Relaxed structures from a DFT study of interstitial O near the interface of amorphous Al2O3 on amorphous InGaZn4O7

They can include metastable forms and reference structures, such as a clean host or a free molecule. Learned potentials proposed many of the starting structures, and made any amorphous part.

A periodic cell (Al52Ga11In11O156Zn44, charge +1, net moment 1 μB), relaxed in r2SCAN:
274
Lattice="11 0 0 0 11 0 0 0 25.5228" pbc="T T T"
O 2.191 0.33 0.011
Al 3.628 1.363 0.078
Zn 3.577 4.411 0.066
Zn 0.564 1.347 0.197
O 5.529 3.911 0.183
O 8.545 7.773 0.172
Al 10.678 4.598 0.344
Zn 2.233 6.975 0.371
Zn 10.507 7.912 0.43
Zn 5.082 8.652 0.437
Ga 6.645 0.539 0.52
O 7.003 9.768 0.618
In 7.559 5.832 0.691
O 3.196 8.843 0.802
Zn 8.63 2.335 1.425
O 2.992 5.618 1.447
O 6.021 7.22 1.475
O 3.966 1.889 1.729
O 10.433 1.575 1.831
O 6.889 1.395 2.132
O 7.761 4.009 2.081
O 10.851 4.489 2.135
O 0.865 7.607 2.072
In 7.754 8.472 2.145
In 5.703 3.209 2.294
Zn 4.459 6.527 2.4
Zn 1.352 5.712 2.587
O 8.727 6.626 2.577
Zn 2.344 8.9 2.642
Zn 10.727 10.921 2.813
O 9.546 9.385 2.975
Ga 3.058 0.96 3.07
O 1.68 10.692 3.056
Zn 0.345 2.8 3.164
O 4.879 4.886 3.343
Zn 10.485 7.688 3.513
O 3.794 7.918 3.63
In 8.954 4.839 3.652
O 6.962 9.584 3.691
Zn 6.349 0.609 3.836
O 2.167 2.447 3.813
O 4.432 10.977 3.801
O 5.466 2.498 4.418
Zn 5.241 8.991 4.445
O 1.944 5.476 4.452
Ga 8.674 10.022 4.631
O 10.216 3.39 4.712
In 3.426 3.865 4.679
O 10.305 0.179 4.809
Zn 5.748 5.78 4.849
O 0.951 8.385 4.811
O 9.959 6.329 5.066
Zn 2.622 7.297 5.086
Zn 1.063 10.345 5.218
O 7.571 5.029 5.284
O 7.684 0.448 5.364
O 6.378 7.407 5.588
Zn 4.375 0.629 5.653
In 0.377 4.854 5.773
Zn 9.458 1.607 5.898
O 8.942 8.661 5.852
Ga 8.149 6.875 5.95
O 2.514 0.322 6.129
O 4.659 4.679 6.103
In 6.474 3.264 6.18
O 5.01 9.779 6.224
In 10.801 7.981 6.574
O 1.859 3.63 6.659
O 3.295 7.704 6.841
Zn 6.659 10.78 6.898
Zn 1.566 1.697 6.975
O 5.468 1.465 7.065
O 8.239 2.503 7.133
Zn 5.418 8.149 7.248
Zn 2.98 9.643 7.279
O 0.875 9.548 7.36
O 0.567 6.206 7.469
O 10.759 1.529 7.567
O 8.72 6.866 7.779
Zn 4.685 5.124 7.983
O 6.246 4.024 8.222
Zn 2.356 6.84 8.246
O 6.792 9.559 8.383
Zn 9.733 2.897 8.518
Ga 1.995 3.871 8.518
Zn 0.102 10.854 8.527
Zn 4.266 1.199 8.559
O 5.605 6.75 8.553
Zn 7.012 2.328 8.76
O 2.616 2.163 8.882
Zn 7.301 5.607 8.854
O 3.898 10.304 8.895
Zn 10.214 5.762 8.972
O 3.122 5.165 9.146
In 8.368 8.482 9.218
O 0.409 4.041 9.398
O 8.796 4.458 9.357
O 9.606 10.13 9.626
O 5.731 1.343 9.931
O 2.22 7.769 9.877
O 8.605 2.008 10.047
Zn 5.702 10.183 10.001
O 1.241 10.999 10.158
Zn 5.525 7.247 10.411
O 10.288 7.166 10.365
O 7.507 7.057 10.476
In 2.874 9.6 10.621
Ga 8.588 0.323 10.723
In 2.192 1.72 10.953
Ga 8.436 3.638 11.095
Ga 0.973 7.266 11.094
Zn 3.444 5.11 11.203
O 4.754 8.823 11.225
O 7.275 10.178 11.188
O 6.613 3.854 11.312
Zn 10.933 10.155 11.305
Ga 5.428 2.433 11.369
Zn 0.417 4.349 11.361
O 3.733 3.183 11.529
O 3.45 0.276 11.799
O 9.627 4.865 11.844
O 4.915 6.114 11.95
Zn 8.864 6.88 11.852
O 1.667 5.766 12.029
O 0.67 2.573 12.103
O 0.989 8.805 12.092
O 9.681 0.255 12.218
Zn 6.413 5.212 12.742
O 8.438 2.546 12.859
Zn 4.736 7.827 12.977
Zn 7.673 9.713 12.985
O 5.629 1.545 13.085
Ga 10.15 1.881 13.102
Al 4.085 0.518 13.396
O 8.988 8.33 13.387
O 7.968 6.024 13.588
Zn 10.881 8.556 13.717
Zn 9.702 5.182 13.783
O 2.987 7.535 13.829
Zn 4.277 3.257 13.98
Al 2.002 6.066 13.986
Ga 7.097 2.322 14.105
Zn 1.515 2.668 14.122
O 6.307 8.367 14.062
O 3.154 1.676 14.228
O 2.704 4.428 14.197
O 6.164 3.979 14.291
O 0.222 6.622 14.252
O 4.187 9.995 14.339
O 0.178 1.148 14.371
O 10.552 3.632 14.388
O 7.177 10.713 14.598
Al 7.734 7.423 14.694
O 1.19 9.558 14.817
Al 2.826 8.909 14.911
Al 5.764 9.778 15.228
Al 0.32 10.92 15.534
O 7.835 1.903 15.781
O 9.66 10.308 15.943
Al 8.11 0.178 16.008
Al 5.921 4.788 15.965
O 4.372 5.684 15.96
O 1.89 6.021 16.005
O 6.863 6.423 16.035
O 4.58 3.238 16.105
Al 10.769 3.739 16.112
Al 3.01 4.398 16.111
Al 0.247 6.672 16.081
O 8.984 7.593 16.115
O 1.519 3.233 16.221
O 5.355 0.194 16.533
O 10.127 5.376 16.539
O 3.167 8.413 16.563
O 6.337 8.943 16.677
O 7.496 4.271 16.92
O 0.913 0.479 17.012
Al 8.373 5.857 16.995
Al 9.722 8.909 17.036
Al 4.881 1.81 17.076
O 0.338 8.18 17.068
O 9.926 2.785 17.254
Al 3.433 6.504 17.308
Al 1.689 1.927 17.43
Al 8.022 2.643 17.493
O 7.734 10.996 17.747
Al 6.347 7.531 17.756
Al 1.927 8.67 17.824
O 3.335 1.492 17.888
O 3.089 4.712 17.904
Al 6.071 10.284 17.971
O 6.204 2.411 18.156
O 4.946 6.632 18.348
O 7.705 6.602 18.49
O 2.37 7.181 18.596
O 9.479 9.44 18.698
O 2.231 10.042 18.847
O 1.206 2.823 18.869
O 8.794 1.917 19.084
Al 10.392 2.8 19.092
O 9.673 4.568 19.066
O 5.985 8.852 19.059
Al 8.904 0.146 19.247
O 5.109 0.168 19.343
Al 3.344 0.365 19.26
Al 2.498 4.134 19.437
Al 5.718 3.106 19.689
O 6.292 4.741 20.002
Al 5.041 5.954 19.964
O 3.921 3.076 20.092
O 8.797 4.472 20.06
O 1.118 5.232 20.052
Al 9.984 8.55 20.117
O 10.68 0.253 20.235
O 0.712 8.4 20.175
Al 7.752 5.978 20.274
Al 1.999 6.925 20.309
Al 1.189 10.148 20.414
O 9.126 7.129 20.491
O 3.496 5.576 20.613
Al 5.083 8.646 20.56
O 7.757 10.81 20.587
O 2.453 0.427 20.796
Al 6.111 0.363 20.897
O 10.688 2.893 20.918
O 3.354 8.317 20.944
O 5.971 7.094 21.048
O 5.926 2.101 21.131
Al 0.571 4.311 21.427
Al 10.794 1.343 21.734
O 9.556 9.25 21.706
O 5.33 9.963 21.681
Al 4.279 2.646 21.845
O 2.193 3.761 22.074
O 1.823 6.656 22.125
O 8.215 5.732 22.178
Al 8.995 7.384 22.253
Al 8.386 10.496 22.276
O 0.93 10.133 22.356
O 9.244 1.136 22.547
Al 3.278 5.335 22.502
Al 2.379 0.332 22.591
Al 2.983 8.079 22.722
O 3.997 1.152 22.757
O 4.718 4.105 22.811
O 10.728 4.847 22.903
O 6.831 0.357 23.007
O 1.106 1.607 23.005
O 7.578 8.099 22.983
O 4.245 6.846 23.063
Al 5.992 7.245 23.118
Al 8.92 4.654 23.339
O 10.431 7.531 23.297
O 7.545 3.424 23.386
Al 10.616 9.354 23.4
Al 5.071 10.573 23.408
O 3.253 9.862 23.477
Al 7.904 1.706 23.552
Al 0.813 6.376 23.645
Al 1.679 3.262 23.799
Al 6.033 4.255 24.012
O 8.967 9.988 23.954
O 2.286 5.114 24.09
O 1.966 7.874 24.214
O 5.719 8.883 24.151
O 6.491 5.933 24.268
Al 7.683 8.946 24.601
O 3.057 2.753 24.778
Al 2.135 9.578 25.023
O 5.048 0.43 25.1
O 0.408 3.186 25.107
O 9.065 4.759 25.131
O 0.316 9.549 25.097
O 8.006 1.525 25.281
O 0.339 6.16 25.411

A periodic cell (Al52Ga11In11O156Zn44), relaxed in r2SCAN:
274
Lattice="11 0 0 0 11 0 0 0 25.5228" pbc="T T T"
O 2.189 0.351 0.012
Al 3.632 1.373 0.051
Zn 3.562 4.41 0.052
Zn 0.553 1.334 0.225
O 5.521 3.928 0.168
O 8.549 7.754 0.156
Al 10.689 4.586 0.362
Zn 2.245 6.99 0.411
Zn 10.507 7.939 0.424
Zn 5.084 8.628 0.39
Ga 6.636 0.504 0.512
O 6.999 9.736 0.58
In 7.555 5.813 0.686
O 3.213 8.872 0.81
Zn 8.608 2.315 1.423
O 6.004 7.193 1.434
O 2.985 5.605 1.461
O 3.954 1.899 1.706
O 10.411 1.565 1.84
O 6.863 1.371 2.118
O 7.749 3.984 2.087
O 0.877 7.625 2.093
In 7.747 8.458 2.115
O 10.85 4.481 2.154
In 5.696 3.205 2.29
Zn 4.456 6.523 2.401
Zn 1.345 5.714 2.598
O 8.684 6.603 2.56
Zn 2.367 8.915 2.652
Zn 10.725 10.903 2.808
O 9.54 9.369 2.948
O 1.672 10.696 3.037
Ga 3.048 0.966 3.054
Zn 0.329 2.784 3.173
O 4.867 4.883 3.34
Zn 10.488 7.694 3.533
In 8.945 4.827 3.65
O 3.796 7.914 3.635
O 6.949 9.584 3.65
Zn 6.311 0.623 3.849
O 2.159 2.446 3.804
O 4.402 10.992 3.815
O 5.484 2.513 4.394
O 1.949 5.473 4.458
Zn 5.269 8.956 4.454
Ga 8.645 10.019 4.599
O 10.199 3.368 4.715
In 3.419 3.852 4.685
O 10.281 0.167 4.794
Zn 5.734 5.762 4.849
O 0.924 8.379 4.851
O 9.96 6.306 5.037
Zn 2.606 7.308 5.09
O 7.563 5.029 5.284
Zn 1.009 10.323 5.253
O 7.667 0.44 5.352
O 6.35 7.396 5.58
Zn 4.312 0.544 5.694
In 0.378 4.827 5.759
O 8.925 8.64 5.788
Zn 9.438 1.584 5.907
Ga 8.126 6.87 5.921
O 4.649 4.668 6.108
O 2.459 0.255 6.174
In 6.455 3.248 6.182
O 5.062 9.771 6.211
In 10.751 7.947 6.608
O 1.85 3.588 6.652
O 3.273 7.735 6.843
Zn 6.653 10.801 6.913
O 5.414 1.465 7.047
Zn 1.538 1.658 7.019
O 8.208 2.478 7.131
Zn 5.371 8.168 7.263
O 0.587 6.169 7.434
O 0.78 9.527 7.423
Zn 2.848 9.613 7.4
O 10.72 1.495 7.579
O 8.754 6.9 7.736
Zn 4.69 5.12 7.993
O 6.257 4.038 8.215
Zn 2.362 6.796 8.229
O 6.768 9.601 8.422
Zn 9.711 2.874 8.528
Ga 1.992 3.837 8.518
O 5.604 6.761 8.546
Zn 4.246 1.185 8.574
Zn 0.06 10.852 8.624
Zn 6.993 2.336 8.775
O 2.57 2.115 8.874
Zn 7.306 5.628 8.855
Zn 10.251 5.727 8.943
O 3.866 10.298 8.928
O 3.122 5.13 9.13
In 8.362 8.506 9.18
O 8.799 4.475 9.332
O 0.404 4.006 9.4
O 9.533 10.149 9.681
O 5.694 1.386 9.934
O 2.355 7.74 9.851
O 8.563 2.038 10.043
Zn 5.704 10.224 10.066
O 10.424 7.156 10.243
O 1.179 10.969 10.238
O 7.534 7.069 10.435
Zn 5.529 7.276 10.406
In 2.856 9.609 10.695
Ga 8.57 0.379 10.816
In 2.146 1.696 10.97
Ga 1.07 7.268 11.047
Ga 8.42 3.675 11.086
Zn 3.467 5.104 11.227
O 6.596 3.906 11.341
O 4.776 8.842 11.258
O 7.197 10.336 11.324
Ga 5.399 2.478 11.377
Zn 0.409 4.392 11.358
Zn 10.797 9.997 11.395
O 3.695 3.18 11.475
O 3.466 0.308 11.839
O 9.607 4.931 11.827
Zn 8.986 6.937 11.751
O 4.937 6.135 11.946
O 1.696 5.767 12.024
O 1.19 8.817 12.036
O 9.789 0.431 12.175
O 0.738 2.668 12.164
O 9.391 8.649 12.644
O 8.45 2.624 12.818
Zn 6.463 5.299 12.774
Zn 4.737 7.834 12.989
Zn 7.722 9.555 13.006
O 5.635 1.617 13.107
Ga 10.19 1.986 13.136
Al 4.131 0.516 13.43
O 8.001 6.21 13.613
Zn 0.013 8.596 13.676
Zn 9.66 5.234 13.782
O 3 7.509 13.857
Ga 7.112 2.429 14.049
Al 1.962 6.061 13.986
Zn 1.598 2.651 14.138
Zn 4.316 3.254 14.131
O 0.161 6.66 14.142
O 6.343 8.289 14.133
O 2.717 4.416 14.209
O 3.226 1.644 14.337
O 6.183 4.068 14.342
O 4.242 9.957 14.344
O 0.24 1.197 14.383
O 10.454 3.638 14.389
O 7.204 10.61 14.59
Al 2.876 8.876 14.948
O 1.257 9.584 14.855
Al 7.592 7.283 14.982
Al 5.8 9.736 15.278
O 7.883 1.876 15.649
Al 0.397 10.975 15.553
O 9.119 7.749 15.843
Al 8.174 0.161 15.915
O 1.722 5.994 15.886
O 9.739 10.365 15.919
O 4.318 5.699 16.035
Al 0.086 6.71 15.983
Al 10.712 3.689 16.108
Al 2.867 4.508 16.126
Al 5.874 4.758 16.087
O 1.462 3.241 16.244
O 4.61 3.262 16.197
O 6.829 6.352 16.25
O 10.071 5.341 16.505
O 5.332 0.133 16.574
O 3.219 8.384 16.598
O 6.479 8.905 16.723
O 7.421 4.138 16.99
Al 9.746 8.941 16.988
O 0.898 0.553 17.059
Al 4.857 1.789 17.133
O 0.337 8.148 17.086
O 9.838 2.74 17.287
Al 7.979 2.475 17.394
Al 1.619 2.01 17.542
Al 8.554 5.398 17.503
Al 3.592 6.472 17.497
O 7.815 0.1 17.692
Al 6.456 7.44 17.837
Al 1.936 8.626 17.823
O 2.922 4.78 17.911
O 3.292 1.556 17.959
Al 6.122 10.25 17.986
O 6.294 2.208 18.101
O 5.121 6.421 18.477
O 7.906 6.69 18.531
O 2.493 7.226 18.673
O 9.487 9.487 18.667
O 2.214 10.045 18.803
O 1.034 2.983 18.912
O 9.323 4.69 19.032
Al 10.16 3.127 19.132
O 5.96 8.789 19.072
Al 8.925 0.226 19.246
Al 3.346 0.321 19.225
O 8.557 2.092 19.235
O 5.101 0.115 19.328
Al 2.322 4.284 19.462
O 4.802 3.74 19.613
Al 6.521 2.981 19.676
O 6.846 4.687 20.07
O 1.031 5.386 20.104
Al 5.218 5.587 20.078
Al 8.332 5.703 20.131
O 0.745 8.466 20.137
Al 10.021 8.571 20.063
O 10.647 0.359 20.209
O 3.643 3.056 20.206
Al 2.042 7.001 20.375
Al 1.174 10.198 20.385
O 9.411 7.059 20.501
O 7.755 10.8 20.539
O 3.497 5.597 20.647
Al 5.048 8.485 20.572
O 2.448 0.445 20.756
Al 6.081 0.251 20.87
O 10.494 3.086 20.973
O 3.307 8.334 21.014
O 5.992 2.018 21.073
O 5.835 6.98 21.17
Al 0.49 4.454 21.479
Al 10.749 1.476 21.685
O 9.554 9.248 21.653
O 5.341 9.86 21.666
Al 4.443 2.595 21.819
O 8.45 5.607 22.05
O 2.074 3.862 22.084
O 1.804 6.684 22.184
Al 9.058 7.339 22.218
Al 8.397 10.491 22.23
O 0.934 10.141 22.333
O 9.231 1.139 22.519
Al 3.241 5.344 22.501
Al 2.37 0.344 22.551
O 4.039 1.115 22.685
O 4.75 4.083 22.753
Al 2.98 8.074 22.786
O 1.095 1.643 22.929
O 6.828 0.32 22.976
O 10.755 4.868 23.044
Al 5.984 7.184 23.042
O 7.616 7.99 22.957
O 4.21 6.822 23.18
O 10.443 7.558 23.323
O 7.545 3.388 23.383
Al 8.93 4.626 23.384
Al 10.62 9.374 23.379
Al 5.079 10.523 23.384
O 3.248 9.872 23.494
Al 7.895 1.665 23.55
Al 0.812 6.392 23.705
Al 1.658 3.285 23.78
O 8.95 9.969 23.907
Al 6.038 4.231 23.997
O 2.296 5.12 24.134
O 5.75 8.852 24.111
O 6.585 5.879 24.182
O 1.946 7.896 24.273
Al 7.684 8.893 24.547
O 3.079 2.744 24.704
Al 2.129 9.602 25.04
O 5.048 0.424 25.071
O 0.433 3.17 25.135
O 0.301 9.598 25.093
O 9.061 4.707 25.173
O 8.002 1.489 25.275
O 0.328 6.168 25.461

A periodic cell (Al52Ga11In11O156Zn44), relaxed in r2SCAN:
274
Lattice="11 0 0 0 11 0 0 0 25.5228" pbc="T T T"
Al 3.648 1.333 0.079
Zn 3.61 4.385 0.054
Zn 0.567 1.301 0.242
O 5.564 3.897 0.197
O 8.598 7.749 0.173
Al 10.711 4.577 0.38
Zn 2.262 6.991 0.411
Zn 10.549 7.884 0.426
Zn 5.119 8.637 0.385
Ga 6.675 0.494 0.528
O 7.046 9.727 0.588
In 7.609 5.821 0.68
O 3.236 8.846 0.801
Zn 8.644 2.293 1.45
O 3.022 5.596 1.431
O 6.041 7.2 1.441
O 3.985 1.859 1.732
O 10.444 1.545 1.863
O 6.899 1.361 2.138
O 7.796 3.981 2.075
O 0.903 7.59 2.088
In 7.777 8.454 2.127
O 10.878 4.477 2.166
In 5.73 3.193 2.293
Zn 4.492 6.516 2.386
Zn 1.393 5.69 2.595
O 8.726 6.597 2.567
Zn 2.389 8.9 2.644
Zn 10.75 10.884 2.83
O 9.565 9.357 2.971
O 1.697 10.676 3.041
Ga 3.071 0.947 3.076
Zn 0.352 2.772 3.187
O 4.887 4.874 3.333
Zn 10.508 7.672 3.528
O 3.816 7.899 3.628
In 8.966 4.818 3.657
O 6.972 9.578 3.662
O 2.18 2.43 3.818
O 4.427 10.973 3.835
Zn 6.332 0.615 3.862
O 5.508 2.51 4.396
O 1.973 5.458 4.457
Zn 5.282 8.952 4.453
Ga 8.664 10.01 4.616
O 10.216 3.36 4.721
In 3.447 3.837 4.681
O 10.298 0.16 4.81
Zn 5.748 5.757 4.844
O 0.942 8.366 4.846
O 9.976 6.299 5.046
Zn 2.626 7.296 5.083
O 7.577 5.021 5.282
Zn 1.022 10.309 5.269
O 7.685 0.433 5.368
O 6.364 7.388 5.579
Zn 4.326 0.535 5.707
In 0.397 4.82 5.76
O 8.936 8.633 5.809
Zn 9.451 1.578 5.921
Ga 8.138 6.86 5.926
O 4.663 4.664 6.106
O 2.47 0.256 6.177
In 6.471 3.244 6.186
O 5.073 9.759 6.216
In 10.768 7.938 6.604
O 1.861 3.584 6.66
O 3.279 7.728 6.838
Zn 6.663 10.794 6.922
O 5.425 1.462 7.049
Zn 1.548 1.655 7.026
O 8.222 2.477 7.143
Zn 5.383 8.157 7.26
O 0.596 6.162 7.436
O 0.789 9.525 7.417
Zn 2.866 9.606 7.39
O 10.731 1.497 7.59
O 8.752 6.883 7.742
Zn 4.69 5.111 7.991
O 6.261 4.036 8.214
Zn 2.371 6.795 8.227
O 6.772 9.593 8.426
Zn 9.721 2.875 8.545
Ga 1.989 3.841 8.524
O 5.597 6.753 8.542
Zn 4.251 1.191 8.575
Zn 0.06 10.846 8.621
Zn 7.007 2.342 8.782
O 2.579 2.124 8.887
Zn 7.304 5.626 8.857
Zn 10.246 5.728 8.937
O 3.866 10.305 8.918
O 3.124 5.13 9.135
In 8.371 8.501 9.176
O 8.798 4.474 9.342
O 0.403 4.014 9.406
O 9.528 10.154 9.679
O 2.338 7.744 9.843
O 5.7 1.397 9.93
O 8.567 2.047 10.067
Zn 5.695 10.223 10.062
O 10.408 7.169 10.229
O 1.167 10.979 10.239
O 7.519 7.071 10.427
Zn 5.517 7.279 10.398
In 2.841 9.616 10.676
Ga 8.557 0.375 10.812
In 2.137 1.71 10.972
Ga 1.052 7.279 11.04
Ga 8.416 3.69 11.099
Zn 3.444 5.121 11.223
O 4.754 8.842 11.239
O 6.593 3.919 11.333
O 7.184 10.336 11.321
Ga 5.4 2.489 11.37
Zn 0.395 4.412 11.369
Zn 10.79 10.014 11.403
O 3.697 3.2 11.509
Zn 8.965 6.947 11.739
O 3.482 0.325 11.787
O 9.594 4.957 11.835
O 4.919 6.143 11.939
O 1.677 5.788 12.035
O 1.175 8.823 12.032
O 0.707 2.672 12.139
O 9.763 0.433 12.185
O 9.373 8.647 12.638
Zn 6.454 5.315 12.76
O 8.432 2.657 12.867
Zn 4.7 7.845 12.971
Zn 7.702 9.561 13.009
O 5.625 1.621 13.096
Ga 10.164 2.003 13.118
Al 4.108 0.544 13.391
O 7.979 6.236 13.612
Zn 10.98 8.592 13.677
Zn 9.652 5.304 13.793
O 2.98 7.539 13.868
Zn 4.271 3.282 14.032
Al 1.977 6.083 14.021
Ga 7.075 2.432 14.08
Zn 1.55 2.703 14.133
O 6.297 8.305 14.09
O 2.696 4.447 14.222
O 0.199 6.686 14.231
O 3.173 1.677 14.253
O 6.137 4.077 14.313
O 4.192 9.992 14.297
O 0.184 1.263 14.401
O 10.515 3.741 14.358
O 7.166 10.6 14.593
O 1.2 9.636 14.803
Al 2.821 8.938 14.918
Al 7.535 7.32 14.965
Al 5.729 9.749 15.24
Al 0.341 0.008 15.532
O 7.729 1.861 15.723
O 8.987 7.854 15.851
O 9.691 10.432 15.936
Al 8.089 0.157 15.95
Al 5.847 4.773 16.04
O 4.308 5.698 16.035
O 1.797 6.01 15.997
O 4.534 3.252 16.143
Al 10.719 3.778 16.083
Al 0.173 6.715 16.062
O 1.455 3.252 16.233
Al 2.92 4.434 16.157
O 6.806 6.361 16.23
O 5.262 0.16 16.543
O 10.055 5.428 16.541
O 3.153 8.467 16.564
O 6.252 8.87 16.686
O 7.34 4.153 16.942
O 0.891 0.522 17.04
Al 9.713 8.982 16.962
Al 4.781 1.789 17.097
O 0.313 8.201 17.067
O 9.757 2.855 17.157
Al 7.896 2.53 17.447
Al 3.476 6.465 17.447
Al 1.558 2.003 17.523
Al 8.472 5.406 17.471
O 7.693 10.936 17.689
Al 6.372 7.453 17.798
Al 1.919 8.697 17.816
O 3.233 1.569 17.96
O 2.995 4.719 17.963
Al 6.02 10.227 17.953
O 6.144 2.315 18.16
O 5.003 6.519 18.457
O 7.754 6.625 18.554
O 2.438 7.258 18.639
O 9.497 9.45 18.668
O 0.925 2.974 18.844
O 2.196 10.07 18.853
O 8.698 1.872 19.008
Al 10.079 3.051 19.011
O 9.132 4.598 19.019
O 5.962 8.811 19.078
Al 8.9 0.128 19.207
O 5.075 0.132 19.32
Al 3.316 0.37 19.265
Al 2.467 4.175 19.552
Al 5.805 3.066 19.705
O 6.49 4.679 20.049
O 1.031 5.458 20.013
O 4.053 3.104 20.087
Al 8.17 5.633 20.115
Al 5.181 5.876 20.092
Al 10.01 8.514 20.058
O 0.732 8.446 20.18
O 10.681 0.303 20.27
Al 1.992 7.013 20.34
O 9.33 7.002 20.445
Al 1.173 10.186 20.445
Al 5.056 8.614 20.582
O 7.772 10.786 20.562
O 3.552 5.527 20.667
Al 6.114 0.316 20.835
O 2.466 0.433 20.817
O 10.247 3.071 20.879
O 3.332 8.33 20.992
O 5.999 2.042 21.146
O 1.749 3.331 21.112
Al 0.266 4.458 21.203
O 5.862 7.113 21.197
Al 10.729 1.518 21.639
O 9.552 9.184 21.651
O 5.343 9.958 21.67
Al 4.366 2.633 21.863
O 8.463 5.521 22.015
O 2.655 3.51 22.221
O 1.89 6.636 22.153
Al 9.063 7.289 22.184
Al 8.439 10.485 22.235
O 0.986 10.078 22.387
O 9.264 1.123 22.543
Al 3.4 5.366 22.543
Al 2.378 0.344 22.601
O 4.038 1.123 22.781
O 4.856 4.114 22.834
Al 3.003 8.079 22.764
O 1.058 1.655 22.946
O 10.876 4.73 22.927
O 6.878 0.297 23.043
O 7.67 7.929 23
Al 6.02 7.216 23.098
O 4.256 6.846 23.198
Al 9.014 4.549 23.345
O 10.483 7.463 23.261
O 7.615 3.366 23.429
Al 10.652 9.299 23.375
Al 5.106 10.571 23.393
O 3.291 9.842 23.506
Al 7.936 1.641 23.576
Al 0.879 6.331 23.65
Al 1.647 3.234 23.84
O 9.007 9.932 23.902
Al 6.127 4.221 24.044
O 2.307 5.044 24.043
O 5.8 8.858 24.109
O 6.6 5.89 24.235
O 1.979 7.848 24.246
Al 7.733 8.887 24.557
O 3.047 2.727 24.809
Al 2.153 9.563 25.018
O 5.073 0.396 25.117
O 9.124 4.74 25.125
O 0.33 9.518 25.096
O 0.417 3.145 25.167
O 8.054 1.469 25.305
O 0.391 6.122 25.419
O 2.195 0.316 25.51
